Relaxed structures from a DFT study of these cases:
- the reaction Ga(N2H4)* + N2H4(g) → Ga(N2H4)2* at a top Ga atom (originally bonded to 3 F and 2 O) on fluorinated β-Ga2O3(010), with 11.6 F per nm²
- the reaction Ga(N2H4)2* + 3 F* → Ga vacancy + GaF3(N2H4)2(g) at a top Ga atom (originally bonded to 3 F and 2 O) on fluorinated β-Ga2O3(010), with 11.6 F per nm²
- the reaction Ga* + 3 F* → Ga vacancy + GaF3(g) at a top Ga atom (originally bonded to 3 F and 2 O) on fluorinated β-Ga2O3(010), with 11.6 F per nm²
- the reaction Ga* + 3 F* + 2 N2H4(g) → Ga vacancy + GaF3(N2H4)2(g) at a top Ga atom (originally bonded to 3 F and 2 O) on fluorinated β-Ga2O3(010), with 11.6 F per nm²
- the vacancy left by removing a top Ga atom (originally bonded to 3 F and 2 O) and 3 F on fluorinated β-Ga2O3(010), with 11.6 F per nm²
- a top Ga atom (originally bonded to 3 F and 2 O) carrying 1 N2H4 on fluorinated β-Ga2O3(010), with 11.6 F per nm²
- a top Ga atom (originally bonded to 3 F and 2 O) carrying 2 N2H4 on fluorinated β-Ga2O3(010), with 11.6 F per nm²

They can include metastable forms and reference structures, such as a clean host or a free molecule. Learned potentials proposed many of the starting structures, and made any amorphous part.

A slab (F32Ga48H8N4O56), relaxed in r2SCAN+rVV10 with the first 48 atoms held:
148
Lattice="11.595 0 0 -2.9132 11.8541 0 0 0 30" pbc="T T F"
F 0.421 1.846 6.002
F 6.207 1.847 6.006
F 2.45 10.017 6.001
F 8.243 10.016 6
F 1.438 5.93 6.186
F 7.235 5.929 6.186
F 4.337 5.929 6.371
F 10.134 5.93 6.371
Ga 0.072 5.023 7.224
Ga 5.868 5.022 7.224
Ga 2.802 6.839 7.224
Ga 8.6 6.838 7.224
F 1.545 0.019 7.572
F 7.342 0.02 7.572
Ga 1.18 1.976 7.566
Ga 6.975 1.976 7.567
O 1.456 3.825 7.609
F 4.438 3.794 7.647
O 7.253 3.825 7.608
F 10.237 3.793 7.646
O 1.418 8.035 7.608
O 7.216 8.034 7.609
F -1.565 8.067 7.646
F 4.232 8.066 7.645
Ga 1.692 9.885 7.566
Ga 7.489 9.884 7.566
F 1.327 11.842 7.574
F 7.126 11.844 7.573
O 0.003 5.939 8.832
O 2.871 5.923 8.832
O 5.801 5.938 8.832
O 8.669 5.922 8.832
O 2.711 2.022 8.922
O 8.508 2.022 8.923
Ga 2.882 4.02 8.894
Ga 8.68 4.019 8.893
Ga -0.009 7.841 8.893
Ga 5.79 7.84 8.894
O 0.161 9.838 8.921
O 5.959 9.839 8.92
Ga 4.268 1.071 9.055
Ga 10.066 1.071 9.054
O 0.104 1.823 9.086
O 5.9 1.823 9.087
O 2.77 10.037 9.085
O 8.567 10.038 9.085
Ga -1.396 10.79 9.053
Ga 4.402 10.79 9.053
Ga 5.753 4.835 10.311
Ga -0.037 4.852 10.323
Ga 2.908 7.012 10.318
Ga 8.715 7.022 10.309
O 4.148 3.952 10.388
O 9.953 3.969 10.382
O -1.274 7.902 10.377
O 4.512 7.893 10.373
O 1.536 3.846 10.473
O 7.329 3.845 10.463
O 1.346 8.029 10.479
O 7.129 8.003 10.454
Ga 7.326 9.994 10.547
O 10.062 0.047 10.566
O 4.261 0.09 10.615
Ga 7.136 1.847 10.556
Ga 1.347 1.854 10.563
Ga 1.531 10.031 10.57
O -1.401 11.799 10.593
O 4.412 11.789 10.599
O 8.605 5.997 11.839
Ga 2.966 4.068 11.905
Ga 8.76 4.084 11.89
O 5.812 5.841 11.86
O 0.058 5.883 11.857
O 2.818 5.987 11.86
Ga -0.094 7.814 11.9
Ga 5.694 7.763 11.882
O 2.778 2.071 12.026
O 8.593 2.082 11.959
O 0.088 9.814 11.981
O 5.879 9.77 11.968
Ga 10.163 1.079 12.088
O 5.989 1.928 12.088
O 0.171 1.957 12.073
O 8.512 9.866 12.057
O 2.68 9.972 12.107
Ga -1.494 10.785 12.145
Ga 4.366 1.08 12.202
Ga 4.317 10.784 12.163
O 4.173 4.052 13.447
O 9.951 4.174 13.412
Ga 5.798 4.822 13.381
Ga 0.012 4.86 13.379
Ga 8.639 7.017 13.362
Ga 2.808 7.054 13.356
O -1.323 7.765 13.388
O 4.448 7.776 13.355
Ga 7.289 1.851 13.533
O 1.579 3.917 13.494
O 7.376 3.92 13.487
O 7.037 7.889 13.453
O 1.261 7.996 13.51
Ga 7.211 9.929 13.498
Ga 1.428 1.867 13.575
Ga 1.423 10.077 13.592
O 7.215 11.838 13.554
O -1.505 11.818 13.682
O 4.404 11.803 13.703
O 4.321 0.13 13.782
F -0.126 2.28 14.738
F 5.852 2.054 14.801
O 8.702 2.141 14.773
F 2.755 5.977 14.823
F 8.666 9.593 14.786
O -0.023 9.805 14.806
F 2.931 9.838 14.825
Ga 2.951 4.004 14.881
Ga 8.777 4.012 14.873
F 0.085 5.909 14.864
F 5.871 5.884 14.883
F 8.605 6.005 14.878
Ga 5.56 7.835 14.858
Ga -0.18 7.923 14.87
O 5.914 9.66 14.854
O 2.726 2.116 14.982
Ga 10.087 0.982 15.124
Ga -1.594 10.805 15.271
Ga 4.629 10.853 15.313
Ga 4.245 1.146 15.477
F 11.509 0.155 15.971
F 8.94 0.029 16.22
F 4.767 7.728 16.41
H 0.684 10.586 16.354
F 8.682 4.124 16.614
F 3.338 4.31 16.573
F -0.562 7.725 16.554
H 2.222 11.068 16.717
N 1.237 11.373 16.709
F 3.796 11.144 16.863
F -1.289 10.619 17.004
H 6.711 2.859 17.054
N 4.823 2.167 17.17
H 4.461 3.124 17.161
H 6.604 1.295 17.484
N 6.196 2.213 17.645
H 4.314 1.664 17.908
N 0.901 11.668 18.091
H -0.085 11.425 18.171
H 1.418 11.009 18.666

A slab (F32Ga48H8N4O56), relaxed in r2SCAN+rVV10 with the first 48 atoms held:
148
Lattice="11.595 0 0 -2.9132 11.8541 0 0 0 30" pbc="T T F"
F 0.421 1.846 6.002
F 6.207 1.847 6.006
F 2.45 10.017 6.001
F 8.243 10.016 6
F 1.438 5.93 6.186
F 7.235 5.929 6.186
F 4.337 5.929 6.371
F 10.134 5.93 6.371
Ga 0.072 5.023 7.224
Ga 5.868 5.022 7.224
Ga 2.802 6.839 7.224
Ga 8.6 6.838 7.224
F 1.545 0.019 7.572
F 7.342 0.02 7.572
Ga 1.18 1.976 7.566
Ga 6.975 1.976 7.567
O 1.456 3.825 7.609
F 4.438 3.794 7.647
O 7.253 3.825 7.608
F 10.237 3.793 7.646
O 1.418 8.035 7.608
O 7.216 8.034 7.609
F -1.565 8.067 7.646
F 4.232 8.066 7.645
Ga 1.692 9.885 7.566
Ga 7.489 9.884 7.566
F 1.327 11.842 7.574
F 7.126 11.844 7.573
O 0.003 5.939 8.832
O 2.871 5.923 8.832
O 5.801 5.938 8.832
O 8.669 5.922 8.832
O 2.711 2.022 8.922
O 8.508 2.022 8.923
Ga 2.882 4.02 8.894
Ga 8.68 4.019 8.893
Ga -0.009 7.841 8.893
Ga 5.79 7.84 8.894
O 0.161 9.838 8.921
O 5.959 9.839 8.92
Ga 4.268 1.071 9.055
Ga 10.066 1.071 9.054
O 0.104 1.823 9.086
O 5.9 1.823 9.087
O 2.77 10.037 9.085
O 8.567 10.038 9.085
Ga -1.396 10.79 9.053
Ga 4.402 10.79 9.053
Ga -0.042 4.849 10.32
Ga 5.761 4.837 10.309
Ga 2.908 7.018 10.316
Ga 8.713 7.013 10.315
O 4.153 3.965 10.378
O 9.954 3.959 10.373
O -1.281 7.902 10.374
O 4.514 7.895 10.372
O 7.322 3.825 10.477
O 1.54 3.858 10.467
O 1.345 8.034 10.477
O 7.132 8.001 10.453
Ga 7.319 9.995 10.543
O 10.068 0.049 10.572
O 4.262 0.092 10.626
Ga 7.123 1.833 10.583
Ga 1.345 1.868 10.559
Ga 1.538 10.036 10.569
O -1.394 11.813 10.571
O 4.411 11.779 10.61
O 0.067 5.895 11.845
O 8.617 5.962 11.835
Ga 8.771 4.043 11.889
Ga 2.98 4.088 11.89
O 5.843 5.85 11.853
O 2.819 6.009 11.866
Ga -0.099 7.813 11.888
Ga 5.7 7.767 11.88
O 2.783 2.09 11.999
O 8.582 2.062 11.982
O 0.084 9.803 11.988
O 5.888 9.766 11.981
O 8.52 9.857 12.039
Ga 10.164 1.079 12.1
O 5.982 1.887 12.139
O 0.16 1.987 12.065
O 2.685 9.962 12.104
Ga -1.496 10.783 12.095
Ga 4.341 1.065 12.238
Ga 4.322 10.781 12.184
O 4.214 4.089 13.391
O 10.009 4.13 13.367
Ga 5.852 4.827 13.372
Ga 0.038 4.892 13.375
Ga 8.641 6.967 13.363
Ga 2.816 7.073 13.369
O -1.33 7.735 13.375
O 4.466 7.779 13.364
O 7.066 7.875 13.447
Ga 1.441 1.915 13.547
O 1.592 3.941 13.49
O 7.403 3.891 13.531
O 1.254 8.005 13.534
Ga 7.257 9.911 13.5
O 1.398 0.011 13.576
Ga 7.241 1.83 13.616
Ga 1.416 10.041 13.585
O 7.219 11.825 13.564
O 4.258 0.072 13.797
O 4.411 11.764 13.753
F -0.088 2.145 14.814
O 8.691 2.123 14.812
Ga 3.042 4.01 14.846
F 2.737 5.97 14.82
F 8.785 9.591 14.753
F 2.95 9.796 14.791
F 5.813 1.933 14.922
O 2.796 2.164 14.873
Ga 8.913 3.969 14.87
F 0.067 5.94 14.874
F 5.901 5.883 14.879
F 8.592 5.943 14.88
Ga 5.594 7.82 14.859
Ga -0.235 7.918 14.874
O 6.006 9.634 14.882
O -0.052 9.797 14.86
Ga 10.073 0.93 15.156
Ga -1.542 10.926 15.164
Ga 4.669 10.772 15.339
Ga 4.075 0.954 15.564
F 8.483 11.731 16.006
F 8.861 0.072 16.257
H 1.047 10.356 16.252
F 2.214 0.148 16.37
F 4.755 7.697 16.385
F 9.541 4.113 16.492
F 3.611 4.335 16.487
F -0.698 7.797 16.556
H 2.554 10.844 16.74
N 1.564 11.118 16.697
H 6.549 1.908 16.99
F 4.049 10.606 17
H 4.386 2.986 17.145
N 4.573 1.984 17.252
N 5.917 1.834 17.781
H 3.963 1.652 17.996
H 5.983 0.879 18.121
H 0.162 11.218 18.11
N 1.175 11.257 18.088
H 1.521 10.433 18.573

A slab (F32Ga48H8N4O56), relaxed in r2SCAN+rVV10 with the first 48 atoms held:
148
Lattice="11.595 0 0 -2.9132 11.8541 0 0 0 30" pbc="T T F"
F 0.421 1.846 6.002
F 6.207 1.847 6.006
F 2.45 10.017 6.001
F 8.243 10.016 6
F 1.438 5.93 6.186
F 7.235 5.929 6.186
F 4.337 5.929 6.371
F 10.134 5.93 6.371
Ga 0.072 5.023 7.224
Ga 5.868 5.022 7.224
Ga 2.802 6.839 7.224
Ga 8.6 6.838 7.224
F 1.545 0.019 7.572
F 7.342 0.02 7.572
Ga 1.18 1.976 7.566
Ga 6.975 1.976 7.567
O 1.456 3.825 7.609
F 4.438 3.794 7.647
O 7.253 3.825 7.608
F 10.237 3.793 7.646
O 1.418 8.035 7.608
O 7.216 8.034 7.609
F -1.565 8.067 7.646
F 4.232 8.066 7.645
Ga 1.692 9.885 7.566
Ga 7.489 9.884 7.566
F 1.327 11.842 7.574
F 7.126 11.844 7.573
O 0.003 5.939 8.832
O 2.871 5.923 8.832
O 5.801 5.938 8.832
O 8.669 5.922 8.832
O 2.711 2.022 8.922
O 8.508 2.022 8.923
Ga 2.882 4.02 8.894
Ga 8.68 4.019 8.893
Ga -0.009 7.841 8.893
Ga 5.79 7.84 8.894
O 0.161 9.838 8.921
O 5.959 9.839 8.92
Ga 4.268 1.071 9.055
Ga 10.066 1.071 9.054
O 0.104 1.823 9.086
O 5.9 1.823 9.087
O 2.77 10.037 9.085
O 8.567 10.038 9.085
Ga -1.396 10.79 9.053
Ga 4.402 10.79 9.053
Ga -0.042 4.849 10.32
Ga 5.761 4.837 10.309
Ga 2.908 7.018 10.316
Ga 8.712 7.013 10.315
O 4.153 3.965 10.377
O 9.953 3.959 10.371
O -1.281 7.902 10.374
O 4.514 7.895 10.372
O 7.321 3.824 10.477
O 1.54 3.858 10.467
O 1.345 8.035 10.477
O 7.132 8.002 10.453
Ga 7.319 9.995 10.543
O 10.068 0.049 10.572
O 4.262 0.092 10.626
Ga 7.123 1.833 10.584
Ga 1.345 1.868 10.559
Ga 1.539 10.036 10.57
O -1.394 11.813 10.571
O 4.411 11.779 10.61
O 0.068 5.896 11.844
O 8.617 5.962 11.835
Ga 8.77 4.043 11.888
Ga 2.98 4.088 11.89
O 5.844 5.85 11.853
O 2.819 6.01 11.866
Ga -0.1 7.813 11.889
Ga 5.7 7.767 11.88
O 2.783 2.09 11.999
O 8.582 2.062 11.983
O 0.083 9.803 11.989
O 5.889 9.767 11.982
O 8.519 9.858 12.039
Ga 10.164 1.079 12.101
O 5.982 1.886 12.141
O 0.161 1.986 12.065
O 2.685 9.963 12.105
Ga -1.497 10.784 12.095
Ga 4.341 1.065 12.239
Ga 4.322 10.782 12.185
O 4.215 4.088 13.389
O 10.012 4.128 13.36
Ga 5.853 4.826 13.371
Ga 0.039 4.893 13.374
Ga 8.64 6.965 13.363
Ga 2.816 7.073 13.368
O -1.331 7.733 13.376
O 4.465 7.78 13.364
O 7.066 7.874 13.448
Ga 1.442 1.915 13.547
O 1.592 3.941 13.491
O 7.405 3.889 13.531
O 1.253 8.006 13.534
Ga 7.257 9.912 13.5
O 1.399 0.011 13.576
Ga 7.241 1.833 13.618
Ga 1.416 10.04 13.587
O 7.22 11.827 13.565
O 4.257 0.072 13.798
O 4.412 11.766 13.753
F -0.086 2.145 14.814
O 8.69 2.125 14.819
Ga 3.044 4.01 14.844
F 2.736 5.97 14.819
F 8.784 9.591 14.754
F 2.95 9.797 14.792
F 5.816 1.929 14.928
O 2.796 2.165 14.874
Ga 8.925 3.969 14.868
F 0.068 5.941 14.873
F 5.9 5.882 14.877
F 8.589 5.938 14.88
Ga 5.594 7.82 14.859
Ga -0.236 7.917 14.876
O 6.006 9.634 14.882
O -0.052 9.796 14.861
Ga 10.075 0.932 15.157
Ga -1.541 10.926 15.164
Ga 4.671 10.773 15.339
Ga 4.073 0.953 15.566
F 8.486 11.732 16.007
F 8.865 0.071 16.258
H 1.054 10.355 16.257
F 2.218 0.149 16.369
F 4.761 7.696 16.388
F 9.61 4.114 16.467
F 3.625 4.34 16.48
F -0.7 7.798 16.558
H 2.558 10.848 16.745
N 1.568 11.12 16.701
H 6.547 1.873 17.009
F 4.053 10.605 16.999
H 4.397 2.993 17.129
N 4.569 1.989 17.249
N 5.905 1.826 17.794
H 3.945 1.68 17.992
H 0.163 11.228 18.111
N 1.177 11.26 18.091
H 5.946 0.876 18.153
H 1.515 10.433 18.576

A slab (F32Ga48H8N4O56), relaxed in r2SCAN+rVV10 with the first 48 atoms held:
148
Lattice="11.595 0 0 -2.9132 11.8541 0 0 0 30" pbc="T T F"
F 0.421 1.846 6.002
F 6.207 1.847 6.006
F 2.45 10.017 6.001
F 8.243 10.016 6
F 1.438 5.93 6.186
F 7.235 5.929 6.186
F 4.337 5.929 6.371
F 10.134 5.93 6.371
Ga 0.072 5.023 7.224
Ga 5.868 5.022 7.224
Ga 2.802 6.839 7.224
Ga 8.6 6.838 7.224
F 1.545 0.019 7.572
F 7.342 0.02 7.572
Ga 1.18 1.976 7.566
Ga 6.975 1.976 7.567
O 1.456 3.825 7.609
F 4.438 3.794 7.647
O 7.253 3.825 7.608
F 10.237 3.793 7.646
O 1.418 8.035 7.608
O 7.216 8.034 7.609
F -1.565 8.067 7.646
F 4.232 8.066 7.645
Ga 1.692 9.885 7.566
Ga 7.489 9.884 7.566
F 1.327 11.842 7.574
F 7.126 11.844 7.573
O 0.003 5.939 8.832
O 2.871 5.923 8.832
O 5.801 5.938 8.832
O 8.669 5.922 8.832
O 2.711 2.022 8.922
O 8.508 2.022 8.923
Ga 2.882 4.02 8.894
Ga 8.68 4.019 8.893
Ga -0.009 7.841 8.893
Ga 5.79 7.84 8.894
O 0.161 9.838 8.921
O 5.959 9.839 8.92
Ga 4.268 1.071 9.055
Ga 10.066 1.071 9.054
O 0.104 1.823 9.086
O 5.9 1.823 9.087
O 2.77 10.037 9.085
O 8.567 10.038 9.085
Ga -1.396 10.79 9.053
Ga 4.402 10.79 9.053
Ga -0.048 4.862 10.343
Ga 5.761 4.852 10.327
Ga 2.922 7.019 10.315
Ga 8.717 6.996 10.337
O 4.146 3.983 10.392
O 9.942 3.985 10.399
O -1.276 7.893 10.392
O 4.522 7.913 10.383
Ga 7.15 1.867 10.53
O 1.536 3.862 10.477
O 7.333 3.862 10.453
O 1.336 8.006 10.475
O 7.145 8.008 10.471
O 4.257 0.06 10.604
O 10.077 0.06 10.588
Ga 1.339 1.876 10.557
Ga 1.522 10.004 10.555
Ga 7.331 10.004 10.558
O -1.382 11.815 10.564
O 4.417 11.798 10.564
O 8.587 2.062 11.933
Ga 2.972 4.093 11.909
Ga 8.755 4.076 11.942
O 0.024 5.852 11.915
O 5.819 5.876 11.874
O 2.816 6.013 11.866
O 8.631 6.005 11.896
Ga -0.099 7.775 11.914
Ga 5.726 7.788 11.898
O 5.952 1.939 12.016
O 2.804 2.085 11.998
O 0.096 9.781 11.997
O 5.916 9.786 11.987
Ga 10.17 1.08 12.141
O 0.189 1.955 12.081
O 2.69 9.903 12.079
O 8.501 9.919 12.089
Ga 4.317 10.733 12.057
Ga -1.479 10.765 12.066
Ga 4.365 1.048 12.191
Ga 7.24 1.852 13.434
O 7.364 3.911 13.407
Ga -0.065 4.782 13.429
Ga 5.811 4.834 13.397
Ga 8.651 6.994 13.444
Ga 2.854 7.064 13.367
O -1.329 7.818 13.418
O 4.47 7.862 13.37
Ga 1.515 1.85 13.527
O 1.554 3.91 13.509
O 9.917 4.009 13.479
O 4.15 4.133 13.462
O 1.285 7.993 13.532
O 7.098 7.96 13.538
O 4.35 11.784 13.544
Ga 1.443 10.038 13.564
Ga 7.258 10.069 13.568
O -1.409 11.799 13.572
O 10.156 0.116 13.698
O 4.328 0.07 13.758
F 5.766 2.058 14.656
O 8.44 2.008 14.82
F 5.865 5.962 14.85
F 0.168 1.975 14.875
O 2.838 2.129 14.897
Ga 2.908 4.027 14.888
F 0.11 5.917 14.869
F 8.718 5.919 14.925
F 2.796 6.017 14.85
Ga -0.164 7.867 14.886
Ga 5.617 7.903 14.863
F 2.936 9.843 14.909
O 5.956 9.767 14.911
F 8.718 9.778 14.897
O 0.124 9.762 14.95
Ga 8.645 3.898 15.055
Ga -1.366 10.806 15.11
Ga 4.54 10.846 15.099
Ga 10.062 1.349 15.276
Ga 4.295 1.181 15.469
F 10.072 3.3 16.12
F 7.3 4.102 16.23
F 4.784 7.818 16.398
H 1.001 10.683 16.429
H 5.494 3.258 16.526
F -0.85 7.772 16.488
F 10.111 0.188 16.572
F 3.016 4.265 16.626
F 4.129 11.702 16.573
F -1.414 11.775 16.554
N 1.407 11.541 16.813
N 4.966 2.515 17
H 2.398 11.334 16.965
H 4.164 2.966 17.437
H 6.605 1.537 17.568
H 2.797 0.189 17.997
N 5.809 1.961 18.038
N 0.843 11.742 18.131
H 4.313 0.635 18.548
H 6.187 2.745 18.565

A slab (F32Ga48H8N4O56), relaxed in r2SCAN+rVV10 with the first 48 atoms held:
148
Lattice="11.595 0 0 -2.9132 11.8541 0 0 0 30" pbc="T T F"
F 0.421 1.846 6.002
F 6.207 1.847 6.006
F 2.45 10.017 6.001
F 8.243 10.016 6
F 1.438 5.93 6.186
F 7.235 5.929 6.186
F 4.337 5.929 6.371
F 10.134 5.93 6.371
Ga 0.072 5.023 7.224
Ga 5.868 5.022 7.224
Ga 2.802 6.839 7.224
Ga 8.6 6.838 7.224
F 1.545 0.019 7.572
F 7.342 0.02 7.572
Ga 1.18 1.976 7.566
Ga 6.975 1.976 7.567
O 1.456 3.825 7.609
F 4.438 3.794 7.647
O 7.253 3.825 7.608
F 10.237 3.793 7.646
O 1.418 8.035 7.608
O 7.216 8.034 7.609
F -1.565 8.067 7.646
F 4.232 8.066 7.645
Ga 1.692 9.885 7.566
Ga 7.489 9.884 7.566
F 1.327 11.842 7.574
F 7.126 11.844 7.573
O 0.003 5.939 8.832
O 2.871 5.923 8.832
O 5.801 5.938 8.832
O 8.669 5.922 8.832
O 2.711 2.022 8.922
O 8.508 2.022 8.923
Ga 2.882 4.02 8.894
Ga 8.68 4.019 8.893
Ga -0.009 7.841 8.893
Ga 5.79 7.84 8.894
O 0.161 9.838 8.921
O 5.959 9.839 8.92
Ga 4.268 1.071 9.055
Ga 10.066 1.071 9.054
O 0.104 1.823 9.086
O 5.9 1.823 9.087
O 2.77 10.037 9.085
O 8.567 10.038 9.085
Ga -1.396 10.79 9.053
Ga 4.402 10.79 9.053
Ga 5.746 4.826 10.296
Ga -0.04 4.859 10.335
Ga 2.915 7.009 10.325
Ga 8.717 7.019 10.314
O 4.138 3.956 10.396
O 9.95 3.971 10.39
O -1.272 7.898 10.379
O 4.514 7.902 10.373
O 7.325 3.837 10.463
O 1.532 3.855 10.464
O 1.348 8.022 10.48
O 7.134 8.006 10.456
O 10.06 0.042 10.562
O 4.263 0.078 10.601
Ga 7.137 1.846 10.56
Ga 1.348 1.858 10.554
Ga 1.54 10.021 10.57
Ga 7.333 9.992 10.551
O -1.399 11.797 10.591
O 4.416 11.788 10.604
O 5.81 5.855 11.83
O 8.603 5.994 11.847
Ga 2.933 4.077 11.924
Ga 8.764 4.08 11.898
O 0.041 5.875 11.88
O 2.821 6.005 11.879
Ga -0.082 7.802 11.897
Ga 5.701 7.773 11.88
O 2.767 2.066 11.991
O 8.599 2.075 11.97
O 0.104 9.807 11.991
O 5.896 9.769 11.985
Ga 10.169 1.068 12.083
O 5.992 1.906 12.107
O 0.16 1.966 12.059
O 8.524 9.874 12.059
O 2.7 9.958 12.099
Ga -1.478 10.784 12.143
Ga 4.352 1.084 12.164
Ga 4.33 10.781 12.171
Ga 5.745 4.797 13.311
O 7.327 3.892 13.427
O 4.134 4.031 13.439
Ga -0.005 4.858 13.425
Ga 2.836 7.048 13.391
Ga 8.673 7.001 13.374
O -1.312 7.796 13.375
O 4.479 7.784 13.375
Ga 7.308 1.831 13.54
Ga 1.423 1.895 13.547
O 1.569 3.933 13.469
O 9.904 4.223 13.472
O 7.082 7.892 13.463
O 1.289 7.999 13.534
Ga 7.254 9.927 13.517
Ga 1.447 10.055 13.587
O 7.21 11.836 13.555
O 4.342 0.114 13.726
O -1.494 11.832 13.666
O 4.424 11.79 13.726
F -0.112 2.25 14.738
O 8.726 2.181 14.787
F 5.933 5.86 14.806
F 8.743 9.621 14.806
F 2.959 9.844 14.816
F 5.916 1.976 14.935
O 2.747 2.093 14.894
Ga 8.611 4.044 14.871
F 0.133 5.979 14.867
F 2.929 6.001 14.889
F 8.67 6.023 14.929
Ga 5.629 7.819 14.852
Ga -0.194 7.957 14.872
O 5.969 9.646 14.888
O 0.039 9.831 14.861
Ga 2.928 4.012 14.99
Ga 10.089 0.986 15.118
Ga 4.241 1.159 15.344
Ga 4.661 10.822 15.334
Ga -1.53 10.864 15.277
F 11.452 0.087 15.978
H 5.538 4.028 16.083
F 8.887 0.085 16.215
N 4.555 3.965 16.359
F 7.685 4.142 16.381
F 1.903 4.157 16.452
F 4.958 7.57 16.452
F -0.84 7.786 16.486
H 0.891 10.813 16.465
H 2.47 11.258 16.724
N 1.49 11.61 16.71
N 4.369 2.666 16.968
H 4.391 4.713 17.034
F 3.912 10.824 16.956
F -1.026 11.062 16.969
H 3.444 2.683 17.398
H 5.055 2.493 17.699
N 4.134 0.205 18.064
H 3.143 0.014 18.2
H 1.729 11.425 18.674

A slab (F32Ga48H8N4O56), relaxed in r2SCAN+rVV10 with the first 48 atoms held:
148
Lattice="11.595 0 0 -2.9132 11.8541 0 0 0 30" pbc="T T F"
F 0.421 1.846 6.002
F 6.207 1.847 6.006
F 2.45 10.017 6.001
F 8.243 10.016 6
F 1.438 5.93 6.186
F 7.235 5.929 6.186
F 4.337 5.929 6.371
F 10.134 5.93 6.371
Ga 0.072 5.023 7.224
Ga 5.868 5.022 7.224
Ga 2.802 6.839 7.224
Ga 8.6 6.838 7.224
F 1.545 0.019 7.572
F 7.342 0.02 7.572
Ga 1.18 1.976 7.566
Ga 6.975 1.976 7.567
O 1.456 3.825 7.609
F 4.438 3.794 7.647
O 7.253 3.825 7.608
F 10.237 3.793 7.646
O 1.418 8.035 7.608
O 7.216 8.034 7.609
F -1.565 8.067 7.646
F 4.232 8.066 7.645
Ga 1.692 9.885 7.566
Ga 7.489 9.884 7.566
F 1.327 11.842 7.574
F 7.126 11.844 7.573
O 0.003 5.939 8.832
O 2.871 5.923 8.832
O 5.801 5.938 8.832
O 8.669 5.922 8.832
O 2.711 2.022 8.922
O 8.508 2.022 8.923
Ga 2.882 4.02 8.894
Ga 8.68 4.019 8.893
Ga -0.009 7.841 8.893
Ga 5.79 7.84 8.894
O 0.161 9.838 8.921
O 5.959 9.839 8.92
Ga 4.268 1.071 9.055
Ga 10.066 1.071 9.054
O 0.104 1.823 9.086
O 5.9 1.823 9.087
O 2.77 10.037 9.085
O 8.567 10.038 9.085
Ga -1.396 10.79 9.053
Ga 4.402 10.79 9.053
Ga -0.042 4.833 10.293
Ga 5.757 4.849 10.319
Ga 2.907 7.016 10.324
Ga 8.712 7.009 10.322
O 4.153 3.973 10.389
O 9.947 3.954 10.368
O -1.296 7.911 10.367
O 4.525 7.877 10.379
Ga 1.352 1.865 10.549
O 7.317 3.827 10.482
O 1.539 3.858 10.454
O 1.34 8.022 10.462
O 7.135 8.001 10.47
O 10.057 0.046 10.575
O 4.274 0.071 10.588
Ga 7.108 1.834 10.6
Ga 1.554 10.017 10.576
Ga 7.334 9.993 10.562
O -1.392 11.806 10.582
O 4.402 11.782 10.62
O 0.048 5.919 11.789
Ga 8.75 4.044 11.871
Ga 2.983 4.09 11.908
O 5.852 5.844 11.878
O 2.827 6.018 11.886
O 8.608 5.964 11.853
Ga -0.11 7.823 11.876
Ga 5.705 7.771 11.89
O 0.15 1.975 12.048
O 2.779 2.094 11.986
O 8.57 2.064 12.015
O 0.089 9.771 11.976
O 5.903 9.762 12.01
Ga 10.152 1.073 12.102
O 2.739 9.856 12.075
O 8.531 9.871 12.066
Ga -1.468 10.78 12.118
Ga 4.338 1.055 12.177
O 5.967 1.939 12.166
Ga 4.321 10.772 12.19
O 10.014 4.127 13.307
Ga 0.031 4.91 13.292
O 1.578 3.975 13.392
Ga 5.813 4.816 13.395
Ga 8.658 6.945 13.397
Ga 2.842 7.07 13.395
O -1.32 7.729 13.398
O 4.507 7.734 13.394
Ga 1.427 1.91 13.501
O 4.166 4.088 13.465
O 7.111 7.891 13.519
O 1.274 7.983 13.548
Ga 7.291 9.92 13.548
O 1.416 0.017 13.597
O 7.384 3.88 13.588
Ga 1.467 10.023 13.589
O 1.38 11.845 13.598
O 7.229 11.836 13.581
Ga 7.231 1.85 13.653
O 4.408 11.792 13.749
F -0.139 2.231 14.766
F 0.126 5.918 14.813
F 3.015 9.725 14.775
F 8.826 9.738 14.835
O 8.718 2.136 14.895
O 2.616 2.184 14.91
Ga 2.866 4.046 14.893
Ga 9.025 3.956 14.853
F 5.936 5.876 14.906
F 8.638 5.879 14.918
F 2.852 5.997 14.923
Ga 5.625 7.823 14.885
Ga -0.203 7.957 14.881
O 5.972 9.652 14.898
O 0.026 9.801 14.89
H 4.676 0.598 14.959
Ga 10.111 0.915 15.169
Ga -1.356 10.996 15.213
Ga 4.608 10.774 15.341
N 6.06 1.975 15.498
H 5.708 2.916 15.691
N 4.978 1.07 15.862
F 0.009 0.111 16.05
H 6.818 1.82 16.166
F 4.089 3.746 16.32
F 10.032 4.093 16.32
F 6.056 11.847 16.272
H 0.53 4.532 16.387
F 4.844 7.692 16.448
H 5.392 0.349 16.468
N 1.494 4.217 16.538
F -0.689 7.633 16.527
F 2.459 0.029 16.578
Ga 3.277 1.819 16.649
H 0.717 2.401 16.789
F 3.734 11.125 16.837
N 1.49 2.923 17.198
H 1.942 4.883 17.165
H 1.322 3.029 18.196
F 3.713 1.763 18.357
